Relaxed crystal structures

Li4CrO5 (C2/c), relaxed in r2SCAN:
{"group": "C2/c", "cell": {"a": 8.583, "b": 5.732, "c": 7.72, "beta": 98.07}, "sites": [["Li", "8f", 0.1081, 0.1711, 0.4452], ["Li", "8f", 0.1989, 0.3364, 0.1485], ["Cr", "4e", 0, 0.6703, 0.25], ["O", "4e", 0, 0.371, 0.25], ["O", "8f", 0.0884, 0.1801, 0.9285], ["O", "8f", 0.1837, 0.3307, 0.6593]]}

MgCrO4 (Cmcm), relaxed in r2SCAN:
{"group": "Cmcm", "cell": {"a": 5.484, "b": 8.315, "c": 6.344}, "sites": [["Mg", "4a", 0, 0, 0], ["Cr", "4c", 0, 0.3587, 0.25], ["O", "8f", 0, 0.2467, 0.0438], ["O", "8g", 0.2521, 0.473, 0.25]]}

BeCrO4 (I-4), relaxed in r2SCAN:
{"group": "I-4", "cell": {"a": 4.878, "c": 7.474}, "sites": [["Cr", "2a", 0, 0, 0], ["Be", "2c", 0, 0.5, 0.25], ["O", "8g", 0.1092, 0.2522, 0.1252]]}

CrTiO5 (P4/n), relaxed in r2SCAN:
{"group": "P4/n", "origin": 2, "cell": {"a": 6.574, "c": 3.956}, "sites": [["Ti", "2c", 0.25, 0.25, 0.7983], ["Cr", "2b", 0.25, 0.75, 0.5], ["O", "2c", 0.25, 0.25, 0.2234], ["O", "8g", 0.2941, 0.5493, 0.7337]]}

ZnCrO4 (Cmcm), relaxed in r2SCAN:
{"group": "Cmcm", "cell": {"a": 5.503, "b": 8.281, "c": 6.278}, "sites": [["Zn", "4a", 0, 0, 0], ["Cr", "4c", 0, 0.3587, 0.25], ["O", "8f", 0, 0.2461, 0.0412], ["O", "8g", 0.252, 0.474, 0.25]]}

Be3CrO6 (P31m), relaxed in r2SCAN:
{"group": "P31m", "cell": {"a": 4.782, "c": 4.76}, "sites": [["Cr", "1a", 0, 0, 0.395], ["Be", "3c", 0.3645, 0, 0.8917], ["O", "1a", 0, 0, 0.0204], ["O", "2b", "1/3", "2/3", 0.9596], ["O", "3c", 0.3086, 0, 0.53]]}

BeCrO4 (P3121), relaxed in r2SCAN:
{"group": "P3_121", "cell": {"a": 4.936, "c": 10.85}, "sites": [["Be", "3a", 0.4641, 0, "1/3"], ["Cr", "3b", 0.4629, 0, "5/6"], ["O", "6c", 0.4139, 0.2734, 0.3905], ["O", "6c", 0.4108, 0.2767, 0.8906]]}
